Relaxed point defects in LaRhO3 (Pnma)

Each is one defect in a periodic cell, named by the atoms that it adds and removes. Nearby atoms may have rearranged, and its site needn't be the most stable one. Unless it was free, the lattice is the bulk crystal's, which may come from another functional.

One La vacancy (La15O48Rh16, charge -3), loosely relaxed in r2SCAN:
79
Lattice="0 0 11.0331 -5.7495 -7.9039 5.5165 5.7495 -7.9039 5.5165" pbc="T T T"
Rh -2.858 -3.955 2.77
La -0.323 -1.837 2.85
O 1.118 -3.561 3.794
O -1.696 -3.463 4.401
O -0.298 -5.93 4.974
Rh -5.734 -7.911 5.538
Rh -0.02 -3.951 5.484
La -2.654 -5.929 5.694
La 3.412 -5.931 5.789
O 0.141 -1.98 6.057
O -3.939 -7.728 6.492
O 1.714 -7.489 6.561
O 1.715 -4.37 6.561
O -1.175 -7.554 7.161
O 4.631 -7.566 7.223
O -1.174 -4.305 7.16
O -2.759 -9.916 7.741
O 3.029 -9.891 7.743
Rh 2.872 -7.904 8.248
La 0.27 -5.93 8.151
Rh 2.872 -3.955 8.248
Rh -2.925 -7.901 8.259
La -0.397 -9.887 8.36
La -0.398 -1.971 8.359
O -2.743 -5.93 8.711
O 2.628 -5.93 8.734
O 1.151 -11.447 9.338
O 1.12 -8.29 9.328
O 1.119 -3.57 9.328
O -4.48 -8.408 9.49
O -1.724 -8.315 9.948
O -1.724 -3.544 9.949
O -1.725 -11.481 9.954
O 4.019 -8.263 9.964
O -0.015 -13.834 10.485
O -0.166 -5.93 10.477
La 2.508 -9.848 10.934
La -3.218 -9.921 10.959
Rh -5.72 -7.874 11.034
Rh -0.012 -7.89 11.035
La -2.589 -5.931 11.002
La 3.309 -5.931 11.005
Rh -0.011 -3.97 11.035
Rh 0.016 -11.852 11.055
O 0.117 -9.86 11.569
O 0.118 -1.999 11.569
O 1.811 -12.033 12.009
O -4.007 -7.491 12.126
O 1.74 -7.468 12.087
O 1.74 -4.391 12.087
O -1.118 -12.197 12.739
O -1.161 -7.47 12.702
O 4.6 -7.498 12.73
O -1.16 -4.387 12.702
O -2.719 -9.873 13.259
O 2.99 -9.847 13.257
La 0.351 -5.93 13.717
Rh 2.826 -11.862 13.775
Rh -2.857 -7.904 13.803
Rh 2.857 -7.866 13.802
Rh 2.857 -3.994 13.801
La -0.322 -10.022 13.885
O -3.014 -5.93 14.376
O 2.727 -5.93 14.454
O 1.117 -8.299 14.827
O -4.598 -8.317 14.854
O 1.271 -11.355 15.008
O -1.695 -8.398 15.433
O -1.73 -11.504 15.48
O 4.025 -8.283 15.47
O -0.126 -13.834 16.038
La -3.241 -9.914 16.45
La 2.532 -9.84 16.476
Rh -0.02 -7.909 16.517
Rh 0.03 -11.89 16.551
O 0.141 -9.879 17.091
O 1.742 -12.271 17.643
O -1.148 -12.264 18.247
La 0.37 -13.835 19.201

One La vacancy (La15O48Rh16, charge -2, atomic moments summing to 1 μB), relaxed in r2SCAN:
79
Lattice="0 0 11.0331 -5.7495 -7.9039 5.5165 5.7495 -7.9039 5.5165" pbc="T T T"
Rh -2.86 -3.955 2.77
La -0.317 -1.837 2.847
O 1.12 -3.568 3.797
O -1.695 -3.465 4.396
O -0.296 -5.93 4.994
Rh -5.732 -7.911 5.543
Rh -0.021 -3.946 5.483
La -2.665 -5.929 5.69
La 3.396 -5.931 5.789
O 0.143 -1.966 6.032
O -3.94 -7.732 6.499
O 1.71 -7.499 6.565
O 1.711 -4.36 6.565
O -1.176 -7.565 7.159
O 4.627 -7.572 7.221
O -1.176 -4.294 7.158
O -2.752 -9.914 7.754
O 3.029 -9.89 7.75
Rh 2.871 -7.904 8.248
La 0.262 -5.93 8.155
Rh 2.871 -3.957 8.249
Rh -2.922 -7.899 8.26
La -0.381 -9.887 8.357
La -0.382 -1.971 8.357
O -2.762 -5.929 8.705
O 2.627 -5.93 8.726
O 1.153 -11.455 9.345
O 1.123 -8.284 9.331
O 1.122 -3.576 9.332
O -4.476 -8.403 9.494
O -1.719 -8.312 9.942
O -1.719 -3.548 9.942
O -1.717 -11.489 9.95
O 4.017 -8.245 9.963
O -0.02 -13.834 10.504
O -0.162 -5.93 10.484
La 2.516 -9.847 10.937
La -3.196 -9.921 10.959
Rh -0.011 -7.891 11.035
La -2.584 -5.931 11.01
La 3.269 -5.93 11.005
Rh -0.011 -3.969 11.035
Rh 0.017 -11.853 11.06
O 0.123 -9.862 11.561
O 0.124 -1.998 11.562
O 1.809 -12.029 12.016
O -4.013 -7.492 12.127
O 1.735 -7.474 12.093
O 1.735 -4.386 12.094
O -1.122 -12.191 12.737
O -1.166 -7.472 12.696
O 4.601 -7.508 12.723
O -1.165 -4.386 12.697
O -2.72 -9.874 13.267
O 2.998 -9.849 13.27
La 0.336 -5.931 13.72
Rh 2.828 -11.863 13.777
Rh -2.86 -7.904 13.802
Rh 2.858 -7.865 13.801
Rh 2.859 -3.993 13.801
La -0.317 -10.021 13.88
O -3.018 -5.93 14.368
O 2.728 -5.929 14.44
O 1.12 -8.29 14.829
O -4.596 -8.309 14.861
O 1.274 -11.36 15.012
O -1.695 -8.396 15.428
O -1.731 -11.521 15.48
O 4.033 -8.274 15.466
O -0.135 -13.833 16.04
Rh 0.028 -15.764 16.542
Rh 0.029 -11.903 16.542
La -3.234 -9.916 16.454
La 2.557 -9.84 16.474
Rh -0.022 -7.914 16.516
O 0.145 -9.893 17.065
O 1.737 -12.27 17.644
O -1.147 -12.253 18.239
La 0.36 -13.834 19.215

One Rh vacancy (La16O48Rh15, charge -3), loosely relaxed in r2SCAN:
79
Lattice="0 0 11.0331 -5.7495 -7.9039 5.5165 5.7495 -7.9039 5.5165" pbc="T T T"
La -0.353 -1.901 2.662
Rh 2.876 -3.953 2.758
O 1.112 -3.531 3.793
O -1.713 -3.519 4.423
O -0.203 -5.925 4.981
Rh -0.006 -3.94 5.514
Rh 0 -0.001 5.516
La 3.425 -6.081 5.629
La -2.587 -5.983 5.591
O 0.111 -1.974 6.136
O 1.771 -4.391 6.546
O 1.739 -7.527 6.594
O -3.926 -7.591 6.691
O -1.113 -7.531 7.227
O -1.185 -4.389 7.159
O 4.505 -7.579 7.286
O -2.757 -9.889 7.71
O 2.99 -9.872 7.77
La 0.37 -5.897 8.136
Rh -2.819 -7.92 8.311
Rh 2.842 -7.888 8.342
Rh -2.873 -3.953 8.274
Rh 2.875 -3.954 8.274
La -0.368 -9.898 8.355
La -0.39 -1.837 8.528
O -3.003 -5.933 8.812
O 2.694 -5.915 8.866
O -4.609 -8.311 9.336
O 1.129 -3.545 9.317
O 1.16 -11.446 9.364
O 1.097 -8.352 9.358
O -1.706 -11.43 9.947
O -1.727 -8.377 10.035
O 4.007 -8.287 9.999
O -1.736 -3.569 9.954
O -0.192 -5.978 10.403
O -0.009 -13.752 10.655
La -3.289 -9.925 10.923
La 2.528 -9.867 10.948
Rh 0.001 -7.905 11.033
Rh -0.006 -4.002 11.007
Rh 0.008 -11.81 11.057
La -2.524 -5.945 11.116
La 3.29 -5.886 11.142
O 0.01 -2.058 11.406
O 0.195 -9.833 11.661
O 1.728 -7.433 12.031
O 1.737 -12.242 12.111
O -4.005 -7.523 12.066
O 1.709 -4.378 12.116
O -1.128 -12.267 12.747
O -1.094 -7.458 12.709
O 4.61 -7.5 12.729
O -1.158 -4.365 12.7
O -2.693 -9.896 13.199
O 3.005 -9.877 13.252
La 0.391 -13.973 13.54
Rh -2.84 -7.922 13.721
La 0.37 -5.909 13.713
Rh 2.82 -7.89 13.755
Rh -2.873 -3.953 13.791
La -0.367 -9.914 13.926
O -2.987 -5.938 14.294
O 2.757 -5.921 14.354
O 1.114 -8.28 14.837
O -4.502 -8.23 14.779
O 1.185 -11.423 14.903
O 3.926 -8.22 15.375
O -1.769 -11.419 15.519
O -1.738 -8.284 15.471
O -0.11 -13.836 15.93
La -3.425 -9.732 16.435
La 2.587 -9.828 16.473
Rh 0.001 -7.905 16.549
Rh 0.008 -11.87 16.55
O 0.203 -9.885 17.084
O 1.716 -12.291 17.64
O -1.11 -12.277 18.271
La 0.356 -13.908 19.399

One interstitial O atom (La16O49Rh16, charge -2), loosely relaxed in r2SCAN:
81
Lattice="0 0 11.0331 -5.7495 -7.9039 5.5165 5.7495 -7.9039 5.5165" pbc="T T T"
La -0.334 -2.013 2.791
O 1.1 -3.663 3.798
O -1.708 -3.528 4.406
O -0.154 -5.992 4.966
La 3.188 -5.95 5.536
Rh -0.033 -3.973 5.498
La -2.427 -6.094 5.835
O 0.1 -1.997 6.047
O -1.596 -8.471 6.42
O 1.682 -7.558 6.544
O 1.765 -4.297 6.519
O -4.157 -7.402 6.755
O 4.532 -7.495 7.101
O -1.138 -4.295 7.2
O 3.037 -9.889 7.727
O -2.985 -9.833 7.971
O -1.283 -6.938 8.032
La -0.519 -9.616 8.234
Rh 2.864 -7.908 8.232
La 0.499 -5.824 8.191
Rh -2.88 -11.842 8.28
La -0.314 -1.957 8.353
Rh -3.002 -7.749 8.546
O 2.921 -5.909 8.778
O -3.332 -5.813 8.968
O 1.104 -11.402 9.251
O 1.147 -8.272 9.318
O 1.172 -3.555 9.326
O -4.76 -8.36 9.375
O -1.723 -11.42 9.92
O 3.995 -8.292 9.939
O -1.694 -3.552 9.92
O -1.83 -8.258 10.149
O -0.208 -13.811 10.453
O -0.052 -5.892 10.526
Rh 0.006 -11.834 10.946
La -3.308 -9.922 10.883
La 2.509 -9.899 10.86
Rh 0.008 -15.772 11.009
Rh 0.006 -7.872 11.017
Rh 5.708 -7.908 11.038
Rh 0.03 -3.929 11.029
La -2.461 -5.921 11.132
La 3.24 -5.91 11.126
O 0.151 -9.859 11.476
O 0.144 -1.939 11.531
O 1.763 -7.522 12.048
O 1.723 -12.263 12.064
O -4.078 -7.432 12.102
O 1.739 -4.316 12.103
O -1.167 -12.206 12.623
O -1.12 -7.47 12.686
O 4.659 -7.444 12.719
O -1.124 -4.35 12.715
O -2.739 -9.853 13.152
O 3.071 -9.892 13.168
La 0.182 -13.805 13.708
Rh -2.845 -11.815 13.748
Rh -2.862 -7.88 13.725
Rh 2.939 -7.916 13.715
La 0.377 -5.954 13.712
Rh 2.85 -11.848 13.769
La -0.292 -9.894 13.765
Rh -2.879 -3.966 13.799
O 2.78 -5.947 14.256
O -2.988 -5.931 14.415
O 1.156 -11.414 14.844
O 1.275 -8.294 14.766
O -4.513 -8.32 14.901
O -1.565 -8.484 15.131
O -1.708 -11.47 15.446
O 4.073 -8.302 15.405
O -0.187 -13.85 16.031
La 2.597 -9.874 16.437
Rh -0.02 -8.053 16.39
Rh 0.035 -11.861 16.516
La -3.16 -9.853 16.515
O 0.316 -9.949 16.993
O 1.762 -12.258 17.593
O -1.152 -12.173 18.205
La 0.392 -13.745 19.2

One interstitial O atom (La16O49Rh16, charge -1, atomic moments summing to 0.9 μB), loosely relaxed in r2SCAN:
81
Lattice="0 0 11.0331 -5.7495 -7.9039 5.5165 5.7495 -7.9039 5.5165" pbc="T T T"
La -0.374 -2.027 2.792
O 1.1 -3.643 3.793
O -1.742 -3.566 4.434
O -0.161 -5.979 4.949
La 3.216 -5.937 5.537
Rh -0.027 -3.971 5.498
La -2.482 -6.001 5.723
O 0.084 -1.999 6.047
O -1.449 -8.275 6.456
O 1.681 -7.52 6.537
O 1.755 -4.31 6.534
O -4.103 -7.435 6.727
O 4.54 -7.495 7.112
O -1.141 -4.326 7.198
O 3.007 -9.887 7.71
O -2.879 -9.819 7.941
O -1.356 -7.027 7.94
Rh 2.859 -7.911 8.227
La 0.5 -5.821 8.184
Rh -2.88 -11.837 8.279
La -0.448 -9.729 8.292
La -0.302 -1.953 8.363
Rh -3.035 -7.773 8.555
O 2.883 -5.913 8.779
O -3.307 -5.825 8.989
O 1.112 -11.416 9.273
O 1.132 -8.267 9.303
O 1.179 -3.553 9.339
O -4.78 -8.379 9.364
O -1.731 -11.443 9.938
O 3.982 -8.305 9.926
O -1.692 -3.547 9.927
O -1.827 -8.267 10.143
O -0.171 -13.815 10.465
O -0.084 -5.896 10.494
La -3.312 -9.918 10.89
La 2.514 -9.885 10.898
Rh 0.018 -15.779 11.021
Rh 0.004 -11.838 10.967
Rh 0.001 -7.872 11.012
Rh 5.694 -7.916 11.029
Rh 0.029 -3.932 11.028
La 3.236 -5.898 11.118
La -2.48 -5.925 11.169
O 0.151 -9.858 11.48
O 0.185 -1.947 11.542
O 1.765 -7.515 12.039
O 1.716 -12.254 12.083
O -4.089 -7.46 12.096
O 1.742 -4.31 12.1
O -1.162 -12.211 12.643
O -1.117 -7.486 12.692
O 4.655 -7.453 12.714
O -1.13 -4.343 12.717
O -2.749 -9.862 13.161
O 3.085 -9.896 13.189
La 0.204 -13.813 13.711
Rh -2.864 -7.897 13.722
Rh 2.944 -7.912 13.712
La 0.387 -5.949 13.692
Rh 2.856 -11.852 13.783
Rh -2.849 -11.818 13.76
La -0.317 -9.901 13.768
O 2.781 -5.939 14.255
O -2.997 -5.933 14.368
O 1.267 -8.309 14.727
O 1.151 -11.416 14.842
O -4.503 -8.324 14.915
O -1.6 -8.462 15.182
O 4.076 -8.296 15.41
O -1.723 -11.449 15.458
O -0.195 -13.849 16.028
La 2.583 -9.876 16.413
Rh 0.039 -8.018 16.352
Rh 0.027 -11.856 16.512
La -3.149 -9.823 16.549
O 0.278 -9.933 16.995
O 1.742 -12.253 17.598
O -1.139 -12.155 18.22
La 0.375 -13.767 19.197
Rh 2.863 -11.864 19.305

One interstitial La atom (La17O48Rh16, charge +3), loosely relaxed in r2SCAN:
81
Lattice="0 0 11.0331 -5.7495 -7.9039 5.5165 5.7495 -7.9039 5.5165" pbc="T T T"
Rh -2.828 -3.898 2.72
La -0.235 -1.893 2.784
O 1.211 -3.422 3.863
O -1.599 -3.477 4.338
O 0.076 -5.928 4.94
La -2.186 -5.928 5.372
La 3.183 -5.928 5.489
Rh 0.078 -3.914 5.475
O 0.205 -1.999 6.02
O -3.806 -7.712 6.292
O 1.759 -7.526 6.568
O 1.76 -4.327 6.568
O -1.108 -7.563 7.121
O 4.62 -7.449 7.147
O -1.108 -4.291 7.12
O -2.791 -9.874 7.688
O 3.128 -9.827 7.784
Rh -2.833 -7.924 8.175
La 0.202 -5.927 8.236
Rh -2.833 -3.931 8.175
Rh -2.888 -11.78 8.31
La -0.383 -9.876 8.312
Rh 2.791 -7.89 8.269
Rh 2.79 -3.964 8.27
La -0.383 -1.979 8.312
O -2.738 -5.927 8.634
O 2.479 -5.928 8.92
O -4.694 -7.923 9.229
O 1.158 -11.422 9.26
O 1.11 -8.318 9.305
O 1.11 -3.536 9.306
O -1.767 -8.273 9.884
O -1.766 -3.583 9.884
O -1.747 -11.473 9.985
O 3.953 -8.031 10.055
O -0.071 -13.832 10.446
O -0.23 -5.928 10.554
La 2.548 -9.831 10.841
Rh 0.03 -11.809 10.918
Rh 0.03 -0.046 10.918
La -3.147 -9.854 11.009
Rh -0.04 -7.921 10.984
La -2.607 -5.929 10.996
Rh -0.041 -3.935 10.984
Rh -5.714 -7.944 11.101
O 0.116 -9.879 11.492
O 0.115 -1.976 11.492
La 3.091 -5.927 11.646
O 1.943 -12.047 11.81
O -3.954 -7.606 12.074
O 1.603 -7.591 12.184
O 1.601 -4.264 12.186
O -1.129 -12.31 12.664
O -1.163 -7.565 12.652
O -1.163 -4.29 12.652
La 0.992 -13.833 12.781
O 4.642 -7.629 12.818
O 2.959 -9.884 13.204
O -2.622 -9.932 13.301
La 0.228 -5.928 13.634
La -0.234 -9.961 13.817
Rh -2.827 -7.957 13.753
Rh 2.862 -7.979 13.827
O -2.87 -5.927 14.206
O 2.662 -5.927 14.192
La -1.016 -13.832 14.619
O 1.056 -11.836 14.747
O -4.591 -8.338 14.777
O 1.211 -8.433 14.895
O -1.599 -8.381 15.372
O 4.003 -8.287 15.502
O -1.798 -11.73 15.573
La -3.204 -9.929 16.359
La 2.602 -9.904 16.524
Rh 0.078 -7.941 16.508
Rh 0.036 -11.815 16.618
O -0.128 -13.831 16.691
O 0.205 -9.856 17.053
O 1.796 -12.153 17.59
O -1.107 -12.128 18.335
La 0.463 -13.832 19.169

One interstitial Rh atom (La16O48Rh17, charge +3), loosely relaxed in r2SCAN:
81
Lattice="0 0 11.0331 -5.7495 -7.9039 5.5165 5.7495 -7.9039 5.5165" pbc="T T T"
Rh 2.861 -3.947 2.786
La -0.338 -1.95 2.804
O 1.13 -3.539 3.842
O -1.747 -3.599 4.432
O 0.048 -5.931 4.918
La -3.322 -5.929 5.128
Rh 5.724 -7.904 5.53
Rh 0.019 -3.901 5.479
Rh -0.003 -0.051 5.502
La 3.221 -5.93 5.603
O 0.13 -1.99 6.041
Rh -1.084 -5.929 6.492
O 1.727 -7.514 6.608
O 1.728 -4.342 6.608
O -4.068 -7.526 6.663
O 4.615 -7.516 7.203
O -1.125 -7.671 7.347
O -1.125 -4.189 7.347
O 3.021 -9.848 7.745
O -2.733 -9.881 7.793
Rh -2.879 -7.915 8.311
Rh 2.915 -7.914 8.276
La -0.317 -9.934 8.423
La -0.316 -1.924 8.423
La 0.665 -5.929 8.553
O -3.006 -5.929 8.846
O 2.979 -5.928 8.835
O 1.163 -11.585 9.352
O -4.6 -8.288 9.359
O 1.2 -8.31 9.385
O 1.2 -3.549 9.385
O -1.726 -11.48 9.962
O -1.704 -8.33 9.966
O 4.035 -8.314 9.953
O -1.704 -3.528 9.966
O -0.088 -13.833 10.459
O -0.161 -5.929 10.689
Rh -0.026 -11.857 11.046
La -3.186 -9.875 10.955
La 2.562 -9.887 10.987
Rh 0.005 -7.945 11.054
Rh 0.005 -3.912 11.054
La -2.556 -5.929 11.164
La 3.254 -5.929 11.178
O 0.167 -9.902 11.542
O 0.167 -1.955 11.542
O -4.021 -7.614 12.066
O 1.726 -7.532 12.126
O 1.726 -4.325 12.127
O 1.681 -12.234 12.18
O -1.134 -12.244 12.719
O -1.125 -7.593 12.718
O 4.555 -7.578 12.693
O -1.125 -4.263 12.718
O -2.728 -9.912 13.262
O 3.019 -9.88 13.308
La 0.357 -5.929 13.571
Rh -2.852 -7.954 13.735
La 0.313 -13.833 13.799
Rh -2.834 -11.846 13.793
Rh 2.871 -11.846 13.827
La -0.338 -9.907 13.837
Rh 2.861 -7.911 13.819
O -3.07 -5.928 13.877
O 2.734 -5.929 14.312
O 1.148 -11.476 14.875
O 1.131 -8.318 14.872
O -4.585 -8.178 14.869
O -1.714 -11.449 15.47
O -1.747 -8.26 15.464
O 4.024 -8.282 15.479
O -0.101 -13.833 16.155
Rh -0.003 -11.807 16.535
La -3.188 -9.873 16.504
La 2.564 -9.885 16.47
Rh 0.019 -7.957 16.51
O 0.133 -9.869 17.073
O 1.729 -12.147 17.583
O -1.195 -12.184 18.209
La 0.265 -13.833 19.042
Rh 2.898 -11.806 19.251

One interstitial Rh atom (La16O48Rh17, charge +1), loosely relaxed in r2SCAN:
81
Lattice="0 0 11.0331 -5.7495 -7.9039 5.5165 5.7495 -7.9039 5.5165" pbc="T T T"
La -0.346 -1.969 2.796
O 1.126 -3.599 3.784
O -1.703 -3.459 4.38
O -0.231 -5.882 4.862
La -2.745 -5.47 5.35
La 3.3 -5.956 5.539
Rh -0.01 -3.951 5.472
Rh 0.003 -0.007 5.515
O 0.108 -1.984 6.05
Rh -2.007 -7.788 6.347
O 1.746 -7.452 6.518
O 1.75 -4.356 6.514
O -4.044 -7.467 6.65
O 4.624 -7.489 7.17
O -1.182 -4.379 7.153
O 3.034 -9.842 7.687
O -2.793 -9.877 7.85
O -1.086 -7.626 8
La 0.433 -5.851 8.126
Rh 2.882 -7.884 8.23
Rh 2.885 -3.965 8.223
La -0.294 -9.944 8.335
Rh -2.861 -3.957 8.313
La -0.328 -1.964 8.352
Rh -2.94 -7.892 8.541
O 2.798 -5.926 8.778
O -3.14 -5.902 8.958
O 1.181 -8.326 9.35
O 1.13 -3.637 9.286
O 1.234 -11.449 9.398
O -4.648 -8.357 9.413
O -1.722 -11.488 9.932
O 4.027 -8.249 9.92
O -1.696 -3.536 9.943
O -1.886 -8.279 10.226
O 0.001 -13.817 10.489
O -0.162 -5.936 10.452
La 2.519 -9.755 10.934
Rh -0.014 -11.827 11.027
La -3.28 -9.991 10.987
Rh -0.035 -7.89 11.019
Rh -0.013 -3.983 10.999
La 3.267 -5.949 11.091
La -2.527 -5.932 11.234
O 0.118 -9.86 11.54
O 0.131 -1.988 11.526
O 1.748 -7.535 12.027
O -4.07 -7.522 12.139
O 1.743 -4.353 12.074
O 1.627 -12.155 12.218
O -1.156 -12.229 12.677
O 4.659 -7.498 12.678
O -1.12 -4.322 12.696
O -1.107 -7.525 12.752
O 3.075 -9.916 13.223
O -2.719 -9.889 13.268
Rh 2.941 -7.932 13.704
La 0.424 -5.934 13.662
La 0.294 -13.78 13.752
La -0.317 -9.884 13.841
Rh -2.869 -7.923 13.787
O -3.069 -5.909 14.118
O 2.807 -5.962 14.254
O 1.308 -8.36 14.722
O 1.166 -11.435 14.872
O -4.525 -8.372 14.916
O -1.702 -11.519 15.421
O -1.716 -8.314 15.426
O 4.09 -8.257 15.424
O -0.12 -13.82 16.06
La -3.274 -10.124 16.444
La 2.556 -9.839 16.407
Rh 0.106 -7.85 16.363
Rh 0.029 -11.813 16.531
Rh -5.693 -7.902 16.542
O 0.19 -9.827 17.02
O 1.723 -12.187 17.606
O -1.136 -12.178 18.216
La 0.316 -13.821 19.17
Rh 2.897 -11.793 19.236
Rh -2.869 -11.861 19.301

One interstitial Rh atom (La16O48Rh17, charge +2, atomic moments summing to 1 μB), loosely relaxed in r2SCAN:
81
Lattice="0 0 11.0331 -5.7495 -7.9039 5.5165 5.7495 -7.9039 5.5165" pbc="T T T"
Rh 2.864 -3.94 2.775
La -0.346 -1.945 2.82
O 1.138 -3.52 3.838
O -1.739 -3.577 4.426
O 0.239 -5.931 4.906
La -3.305 -5.929 5.161
Rh 5.713 -7.904 5.532
Rh 0.019 -3.888 5.489
Rh -0.005 -0.04 5.508
La 3.169 -5.93 5.582
O 0.138 -1.969 6.052
Rh -1.049 -5.929 6.419
O 1.727 -7.534 6.615
O 1.727 -4.324 6.616
O -4.069 -7.537 6.663
O 4.6 -7.508 7.2
O -1.111 -7.671 7.328
O -1.111 -4.186 7.327
O 3.016 -9.849 7.739
O -2.725 -9.877 7.787
Rh -2.877 -7.912 8.316
Rh 2.905 -7.915 8.279
La -0.32 -9.924 8.415
La -0.319 -1.933 8.415
La 0.608 -5.929 8.524
O 2.932 -5.928 8.839
O -3.023 -5.929 8.854
O 1.162 -11.578 9.356
O -4.61 -8.285 9.358
O 1.194 -8.313 9.389
O 1.194 -3.545 9.389
O -1.733 -11.474 9.962
O -1.705 -8.323 9.974
O 4.029 -8.312 9.962
O -1.705 -3.535 9.974
O -0.103 -13.833 10.46
O -0.16 -5.929 10.686
La -3.199 -9.871 10.947
Rh -0.036 -11.858 11.048
La 2.559 -9.89 10.988
Rh 0.005 -7.944 11.059
Rh 0.004 -3.914 11.059
La -2.553 -5.929 11.163
La 3.255 -5.928 11.175
O 0.16 -9.902 11.551
O 0.16 -1.956 11.55
O -4.021 -7.594 12.07
O 1.73 -7.535 12.12
O 1.729 -4.322 12.122
O 1.68 -12.223 12.179
O -1.149 -12.253 12.716
O -1.122 -7.591 12.725
O 4.564 -7.565 12.7
O -1.122 -4.266 12.724
O -2.734 -9.912 13.256
O 3.027 -9.884 13.303
La 0.365 -5.93 13.592
Rh -2.851 -7.954 13.737
La 0.312 -13.833 13.795
Rh -2.844 -11.846 13.796
Rh 2.873 -11.849 13.832
Rh 2.864 -7.917 13.809
La -0.346 -9.913 13.854
O -3.05 -5.928 13.909
O 2.747 -5.929 14.285
O 1.139 -11.478 14.874
O 1.138 -8.338 14.869
O -4.586 -8.184 14.873
O -1.721 -11.45 15.478
O -1.739 -8.283 15.459
O 4.017 -8.288 15.479
O -0.115 -13.833 16.126
Rh -0.005 -11.818 16.54
La -3.191 -9.87 16.505
La 2.55 -9.889 16.463
Rh 0.019 -7.971 16.522
O 0.138 -9.889 17.085
O 1.729 -12.168 17.587
O -1.185 -12.196 18.216
La 0.275 -13.833 19.051
Rh 2.898 -11.806 19.253

O in place of one La atom (La15O49Rh16, charge -1), loosely relaxed in r2SCAN:
80
Lattice="0 0 11.0331 -5.7495 -7.9039 5.5165 5.7495 -7.9039 5.5165" pbc="T T T"
Rh -2.865 -3.951 2.774
La -0.309 -1.847 2.83
O 1.113 -3.584 3.807
O -1.69 -3.456 4.393
O -0.313 -5.928 5.011
Rh -5.726 -7.913 5.549
Rh -0.032 -3.948 5.495
La -2.69 -5.928 5.692
La 3.397 -5.928 5.792
O 0.13 -1.969 6.064
O -3.945 -7.749 6.517
O 1.707 -7.497 6.569
O 1.707 -4.358 6.57
O 4.606 -7.628 7.196
O -1.198 -7.531 7.176
O -1.197 -4.324 7.175
O -2.735 -9.902 7.774
O 3.022 -9.891 7.762
La 0.295 -5.928 8.136
Rh 2.868 -7.907 8.248
Rh 2.868 -3.95 8.249
Rh -2.931 -7.888 8.275
La -0.371 -9.881 8.384
La -0.37 -1.974 8.384
O 2.662 -5.929 8.724
O -2.988 -5.927 8.759
O 1.127 -8.27 9.335
O 1.127 -3.585 9.336
O 1.157 -11.464 9.356
O -4.462 -8.458 9.514
O -1.706 -11.503 9.942
O -1.722 -8.306 9.943
O -1.721 -3.55 9.942
O 4.001 -8.216 9.974
O -0.008 -13.831 10.543
O -0.167 -5.928 10.464
La -3.186 -9.943 10.967
La 2.533 -9.841 10.955
Rh -5.727 -7.905 11.017
Rh -0.019 -7.881 11.03
La 3.209 -5.928 11.033
Rh -0.019 -3.975 11.03
Rh 0.023 -11.845 11.066
La -2.574 -5.929 11.057
O 0.134 -9.853 11.54
O 0.134 -2.002 11.539
O 1.805 -12.008 12.033
O -4.04 -7.485 12.146
O 1.717 -7.465 12.106
O 1.717 -4.39 12.106
O -1.145 -12.131 12.712
O -1.174 -7.471 12.692
O 4.576 -7.455 12.686
O -1.174 -4.384 12.692
O -2.727 -9.87 13.28
O 3.015 -9.857 13.29
La 0.319 -5.928 13.747
Rh 2.819 -11.87 13.791
Rh -2.864 -7.904 13.807
Rh 2.86 -7.858 13.803
Rh 2.86 -3.997 13.803
La -0.309 -10.01 13.868
O -3.01 -5.928 14.369
O 2.726 -5.927 14.438
O -0.029 -13.835 14.565
O 1.113 -8.27 14.839
O -4.592 -8.295 14.872
O 1.288 -11.303 15.031
O -1.691 -8.399 15.427
O -1.747 -11.542 15.49
O 4.043 -8.256 15.459
O -0.002 -13.832 15.959
Rh 0.023 -11.855 16.533
La -3.216 -9.917 16.473
La 2.565 -9.814 16.482
Rh -0.032 -7.908 16.528
O 0.132 -9.887 17.097
O 1.71 -12.276 17.663
O -1.173 -12.304 18.202
La 0.349 -13.831 19.26

O in place of one La atom (La15O49Rh16, charge -3), loosely relaxed in r2SCAN:
80
Lattice="0 0 11.0331 -5.7495 -7.9039 5.5165 5.7495 -7.9039 5.5165" pbc="T T T"
Rh 0.007 -0.012 0.018
Rh -2.847 -3.969 2.793
La -0.303 -1.824 2.859
O 1.12 -3.562 3.792
O -1.653 -3.452 4.387
O -0.268 -5.95 4.965
Rh 0 -3.966 5.482
La 3.313 -6.01 5.664
La -2.622 -5.947 5.698
O 0.159 -2.003 6.057
O -3.95 -7.718 6.492
O 1.705 -7.516 6.577
O 1.732 -4.385 6.573
O -1.165 -7.596 7.153
O 4.586 -7.539 7.186
O -1.152 -4.305 7.152
O -2.781 -9.924 7.742
O 3.05 -9.897 7.794
La 0.24 -5.958 8.174
Rh -2.923 -7.91 8.255
Rh 2.866 -7.902 8.264
Rh 2.834 -3.976 8.286
La -0.414 -9.898 8.359
La -0.403 -1.972 8.352
O -2.659 -5.939 8.665
O 2.584 -5.944 8.776
O 1.153 -11.457 9.328
O 1.113 -8.31 9.33
O 1.119 -3.569 9.331
O -4.466 -8.401 9.507
O -1.722 -8.333 9.932
O -1.693 -3.545 9.918
O -1.739 -11.508 9.966
O 4.035 -8.25 9.969
O -0.07 -13.85 10.456
O -0.187 -5.941 10.491
La 2.517 -9.842 10.912
Rh 0.047 -11.871 11.003
La -3.2 -9.916 10.98
Rh -0.016 -7.911 11.036
La -2.621 -5.927 10.979
La 3.324 -5.931 11.024
Rh -0.009 -3.977 11.033
Rh -5.71 -7.892 11.057
O 0.118 -9.883 11.573
O 0.093 -2.002 11.572
O 1.881 -12.014 11.936
O -3.99 -7.526 12.132
O 1.733 -7.487 12.076
O 1.72 -4.414 12.103
O -1.208 -12.25 12.638
O -1.216 -7.431 12.64
O 4.603 -7.532 12.741
O -1.181 -4.389 12.682
O 2.989 -9.861 13.24
O -2.68 -9.899 13.281
O -0.219 -12.574 13.65
La 0.306 -5.95 13.686
Rh 2.846 -11.869 13.759
Rh -2.836 -7.929 13.805
Rh 2.839 -7.895 13.782
Rh 2.845 -3.995 13.797
La -0.252 -10.174 13.934
O -2.995 -5.948 14.387
O 2.687 -5.946 14.395
O 1.115 -8.339 14.816
O -4.592 -8.328 14.855
O 1.411 -11.374 15.155
O -1.676 -8.428 15.431
O 4.009 -8.278 15.464
O -1.781 -11.521 15.577
O -0.09 -13.848 16.125
La -3.255 -9.9 16.451
La 2.59 -9.854 16.533
Rh -0.011 -7.937 16.506
Rh 0.035 -11.893 16.601
O 0.17 -9.889 17.108
O 1.738 -12.294 17.691
O -1.142 -12.271 18.281
La 0.392 -13.868 19.189
